Relaxed structures from a DFT study of cyclo[C(CHCH2)CHCHCHCH] adsorbed on Ir(111)

They can include metastable forms and reference structures, such as a clean host or a free molecule. Learned potentials proposed many of the starting structures, and made any amorphous part.

A slab (C7H7Ir96), relaxed in rev-vdW-DF2 with the first 64 atoms held:
110
Lattice="10.9144 0 0 -5.4572 9.4522 0 0 0 27.5" pbc="T T F"
Ir 1.364 0.788 6
Ir 4.093 0.788 6
Ir 6.822 0.788 6
Ir 9.55 0.788 6
Ir 0 3.151 6
Ir 2.729 3.151 6
Ir 5.457 3.151 6
Ir 8.186 3.151 6
Ir -1.364 5.514 6
Ir 1.364 5.514 6
Ir 4.093 5.514 6
Ir 6.822 5.514 6
Ir -2.729 7.877 6
Ir 0 7.877 6
Ir 2.729 7.877 6
Ir 5.457 7.877 6
Ir 0 0 8.228
Ir 2.729 0 8.228
Ir 5.457 0 8.228
Ir 8.186 0 8.228
Ir -1.364 2.363 8.228
Ir 1.364 2.363 8.228
Ir 4.093 2.363 8.228
Ir 6.822 2.363 8.228
Ir -2.729 4.726 8.228
Ir 0 4.726 8.228
Ir 2.729 4.726 8.228
Ir 5.457 4.726 8.228
Ir -4.093 7.089 8.228
Ir -1.364 7.089 8.228
Ir 1.364 7.089 8.228
Ir 4.093 7.089 8.228
Ir 0 1.575 10.456
Ir 2.729 1.575 10.456
Ir 5.457 1.575 10.456
Ir 8.186 1.575 10.456
Ir -1.364 3.938 10.456
Ir 1.364 3.938 10.456
Ir 4.093 3.938 10.456
Ir 6.822 3.938 10.456
Ir -2.729 6.301 10.456
Ir 0 6.301 10.456
Ir 2.729 6.301 10.456
Ir 5.457 6.301 10.456
Ir -4.093 8.665 10.456
Ir -1.364 8.665 10.456
Ir 1.364 8.665 10.456
Ir 4.093 8.665 10.456
Ir 1.364 0.788 12.684
Ir 4.093 0.788 12.684
Ir 6.822 0.788 12.684
Ir 9.55 0.788 12.684
Ir 0 3.151 12.684
Ir 2.729 3.151 12.684
Ir 5.457 3.151 12.684
Ir 8.186 3.151 12.684
Ir -1.364 5.514 12.684
Ir 1.364 5.514 12.684
Ir 4.093 5.514 12.684
Ir 6.822 5.514 12.684
Ir -2.729 7.877 12.684
Ir 0 7.877 12.684
Ir 2.729 7.877 12.684
Ir 5.457 7.877 12.684
Ir 2.746 0.002 14.896
Ir 10.913 0 14.893
Ir -1.36 2.362 14.896
Ir 1.377 2.387 14.901
Ir 4.097 2.377 14.913
Ir 6.821 2.352 14.894
Ir -2.725 4.72 14.9
Ir 0.019 4.73 14.927
Ir 2.735 4.726 14.923
Ir 5.444 4.715 14.907
Ir -1.344 7.079 14.903
Ir 1.365 7.082 14.912
Ir 4.079 7.074 14.906
Ir 6.821 7.079 14.892
Ir 0.02 9.44 14.921
Ir 2.712 9.432 14.92
Ir 2.729 1.539 17.062
Ir 0.009 1.577 17.071
Ir 5.478 1.577 17.085
Ir 8.194 1.585 17.077
Ir -1.382 3.912 17.081
Ir 6.833 3.93 17.079
Ir -2.735 6.29 17.072
Ir -0.033 6.288 17.112
Ir 2.789 6.339 17.124
Ir 5.501 6.3 17.064
Ir -4.08 8.655 17.075
Ir -1.391 8.676 17.06
Ir 4.154 8.693 17.051
Ir 1.383 3.908 17.161
Ir 4.113 3.904 17.206
Ir 1.367 8.676 17.302
C 3.42 3.898 19.239
C 1.99 4.355 19.2
C 1.766 5.808 19.185
C 0.427 6.462 19.175
C 2.781 6.836 19.234
C 0.686 7.926 19.308
C 2.1 8.159 19.327
H 3.51 2.878 19.635
H 3.77 6.68 19.668
H -0.05 8.601 19.744
H 1.271 3.793 19.815
H 4.105 4.565 19.785
H -0.375 6.012 19.771
H 2.575 9.016 19.805

A slab (C7H7Ir96), relaxed in rev-vdW-DF2 with the first 64 atoms held:
110
Lattice="10.9144 0 0 -5.4572 9.4522 0 0 0 27.5" pbc="T T F"
Ir 1.364 0.788 6
Ir 4.093 0.788 6
Ir 6.822 0.788 6
Ir 9.55 0.788 6
Ir 0 3.151 6
Ir 2.729 3.151 6
Ir 5.457 3.151 6
Ir 8.186 3.151 6
Ir -1.364 5.514 6
Ir 1.364 5.514 6
Ir 4.093 5.514 6
Ir 6.822 5.514 6
Ir -2.729 7.877 6
Ir 0 7.877 6
Ir 2.729 7.877 6
Ir 5.457 7.877 6
Ir 0 0 8.228
Ir 2.729 0 8.228
Ir 5.457 0 8.228
Ir 8.186 0 8.228
Ir -1.364 2.363 8.228
Ir 1.364 2.363 8.228
Ir 4.093 2.363 8.228
Ir 6.822 2.363 8.228
Ir -2.729 4.726 8.228
Ir 0 4.726 8.228
Ir 2.729 4.726 8.228
Ir 5.457 4.726 8.228
Ir -4.093 7.089 8.228
Ir -1.364 7.089 8.228
Ir 1.364 7.089 8.228
Ir 4.093 7.089 8.228
Ir 0 1.575 10.456
Ir 2.729 1.575 10.456
Ir 5.457 1.575 10.456
Ir 8.186 1.575 10.456
Ir -1.364 3.938 10.456
Ir 1.364 3.938 10.456
Ir 4.093 3.938 10.456
Ir 6.822 3.938 10.456
Ir -2.729 6.301 10.456
Ir 0 6.301 10.456
Ir 2.729 6.301 10.456
Ir 5.457 6.301 10.456
Ir -4.093 8.665 10.456
Ir -1.364 8.665 10.456
Ir 1.364 8.665 10.456
Ir 4.093 8.665 10.456
Ir 1.364 0.788 12.684
Ir 4.093 0.788 12.684
Ir 6.822 0.788 12.684
Ir 9.55 0.788 12.684
Ir 0 3.151 12.684
Ir 2.729 3.151 12.684
Ir 5.457 3.151 12.684
Ir 8.186 3.151 12.684
Ir -1.364 5.514 12.684
Ir 1.364 5.514 12.684
Ir 4.093 5.514 12.684
Ir 6.822 5.514 12.684
Ir -2.729 7.877 12.684
Ir 0 7.877 12.684
Ir 2.729 7.877 12.684
Ir 5.457 7.877 12.684
Ir 2.728 0.001 14.893
Ir -1.351 2.384 14.92
Ir 1.368 2.394 14.924
Ir 4.092 2.361 14.888
Ir 6.836 2.361 14.889
Ir -2.714 4.734 14.918
Ir -0.001 4.726 14.936
Ir 2.727 4.731 14.912
Ir 5.464 4.726 14.895
Ir -4.075 7.08 14.907
Ir -1.357 7.074 14.909
Ir 1.38 7.07 14.919
Ir 4.094 7.076 14.907
Ir -5.452 9.448 14.897
Ir 0.007 9.438 14.894
Ir 2.738 9.439 14.889
Ir 0.023 1.518 17.068
Ir 8.184 1.533 17.065
Ir 2.744 1.564 17.078
Ir 5.473 1.556 17.078
Ir 4.135 3.903 17.06
Ir 6.787 3.912 17.06
Ir 5.481 6.293 17.072
Ir -0.011 6.35 17.087
Ir -4.08 8.655 17.075
Ir -1.366 8.703 17.064
Ir 1.383 8.677 17.073
Ir 4.104 8.657 17.076
Ir -1.402 3.841 17.248
Ir 1.411 3.945 17.183
Ir -2.713 6.309 17.189
Ir 2.774 6.293 17.18
C -1.933 5.945 19.188
C -0.439 6.172 19.161
C -0.813 3.831 19.337
C -2.091 4.477 19.293
C 1.639 4.62 19.287
C 0.225 4.864 19.267
C 2.568 5.789 19.253
H 7.898 4.009 19.631
H -0.621 2.83 19.724
H 3.558 5.542 19.654
H -0.017 7.027 19.697
H 1.967 3.708 19.798
H 2.175 6.688 19.751
H -2.537 6.576 19.853

A slab (C7H7Ir96), relaxed in rev-vdW-DF2 with the first 64 atoms held:
110
Lattice="10.9144 0 0 -5.4572 9.4522 0 0 0 27.5" pbc="T T F"
Ir 1.364 0.788 6
Ir 4.093 0.788 6
Ir 6.822 0.788 6
Ir 9.55 0.788 6
Ir 0 3.151 6
Ir 2.729 3.151 6
Ir 5.457 3.151 6
Ir 8.186 3.151 6
Ir -1.364 5.514 6
Ir 1.364 5.514 6
Ir 4.093 5.514 6
Ir 6.822 5.514 6
Ir -2.729 7.877 6
Ir 0 7.877 6
Ir 2.729 7.877 6
Ir 5.457 7.877 6
Ir 0 0 8.228
Ir 2.729 0 8.228
Ir 5.457 0 8.228
Ir 8.186 0 8.228
Ir -1.364 2.363 8.228
Ir 1.364 2.363 8.228
Ir 4.093 2.363 8.228
Ir 6.822 2.363 8.228
Ir -2.729 4.726 8.228
Ir 0 4.726 8.228
Ir 2.729 4.726 8.228
Ir 5.457 4.726 8.228
Ir -4.093 7.089 8.228
Ir -1.364 7.089 8.228
Ir 1.364 7.089 8.228
Ir 4.093 7.089 8.228
Ir 0 1.575 10.456
Ir 2.729 1.575 10.456
Ir 5.457 1.575 10.456
Ir 8.186 1.575 10.456
Ir -1.364 3.938 10.456
Ir 1.364 3.938 10.456
Ir 4.093 3.938 10.456
Ir 6.822 3.938 10.456
Ir -2.729 6.301 10.456
Ir 0 6.301 10.456
Ir 2.729 6.301 10.456
Ir 5.457 6.301 10.456
Ir -4.093 8.665 10.456
Ir -1.364 8.665 10.456
Ir 1.364 8.665 10.456
Ir 4.093 8.665 10.456
Ir 1.364 0.788 12.684
Ir 4.093 0.788 12.684
Ir 6.822 0.788 12.684
Ir 9.55 0.788 12.684
Ir 0 3.151 12.684
Ir 2.729 3.151 12.684
Ir 5.457 3.151 12.684
Ir 8.186 3.151 12.684
Ir -1.364 5.514 12.684
Ir 1.364 5.514 12.684
Ir 4.093 5.514 12.684
Ir 6.822 5.514 12.684
Ir -2.729 7.877 12.684
Ir 0 7.877 12.684
Ir 2.729 7.877 12.684
Ir 5.457 7.877 12.684
Ir -1.353 2.37 14.894
Ir 1.371 2.375 14.904
Ir 4.093 2.37 14.895
Ir 6.828 2.363 14.891
Ir -2.719 4.731 14.89
Ir 0.022 4.73 14.914
Ir 2.719 4.734 14.916
Ir 5.454 4.731 14.893
Ir -4.093 7.091 14.898
Ir -1.336 7.074 14.937
Ir 1.365 7.071 14.926
Ir 4.072 7.066 14.935
Ir -2.725 9.448 14.899
Ir 0.004 9.445 14.889
Ir 2.734 9.442 14.889
Ir -5.452 9.45 14.891
Ir 1.381 8.718 17.049
Ir 0.006 1.566 17.075
Ir 2.747 1.564 17.073
Ir 5.468 1.582 17.07
Ir 8.203 1.575 17.077
Ir -1.391 3.913 17.059
Ir 1.378 3.908 17.127
Ir 4.141 3.912 17.067
Ir 6.834 3.936 17.08
Ir -2.746 6.296 17.078
Ir 5.49 6.299 17.081
Ir -4.088 8.669 17.08
Ir -1.37 8.683 17.076
Ir 4.119 8.684 17.071
Ir -0.034 6.316 17.273
Ir 2.772 6.324 17.278
C 1.386 4.475 19.183
C 0.195 5.365 19.262
C 2.559 5.393 19.271
C 2.107 6.756 19.316
C 0.61 6.744 19.354
H -0.759 5.01 19.656
H 3.518 5.063 19.671
H 1.392 3.568 19.799
H 2.683 7.56 19.775
C -0.209 7.8 19.946
H -1.269 7.554 20.068
H 1.288 9.307 20.214
C 0.243 9.011 20.326
H 5.021 0.303 20.741
